Relaxed structures: CdI2 on HfNBr

In the stack, the two sheets are strained by up to about 3% to share a cell.

The stack (Br8Cd3Hf8I6N8), relaxed in r2SCAN+rVV10:
33
Lattice="7.2859 0 0 -3.643 6.3098 0 0 0 27.6282" pbc="T T F"
Br 1.821 1.052 7.025
Br 5.464 1.051 7.025
Br 0 4.206 7.026
Br 3.643 4.206 7.026
Hf 0 0 8.986
Hf 3.643 0 8.986
Hf -1.821 3.155 8.986
Hf 1.821 3.155 8.986
N 0 2.103 9.405
N 3.643 2.103 9.406
N -1.821 5.259 9.405
N 1.822 5.258 9.405
N -1.821 3.157 11.121
N 1.821 3.154 11.122
N -3.643 6.309 11.121
N 0 6.309 11.121
Hf 0 2.103 11.54
Hf 3.643 2.103 11.54
Hf -1.821 5.259 11.541
Hf 1.822 5.258 11.54
Br 1.823 1.043 13.497
Br 5.468 1.06 13.488
Br 0.002 4.207 13.51
Br 3.636 4.206 13.503
I 5.164 0.161 17.165
I 1.523 2.281 17.157
I -2.114 4.378 17.153
Cd 0.312 0.171 18.903
Cd 3.952 2.276 18.901
Cd 0.309 4.376 18.902
I 2.738 0.171 20.646
I -0.905 2.273 20.646
I 2.74 4.376 20.647
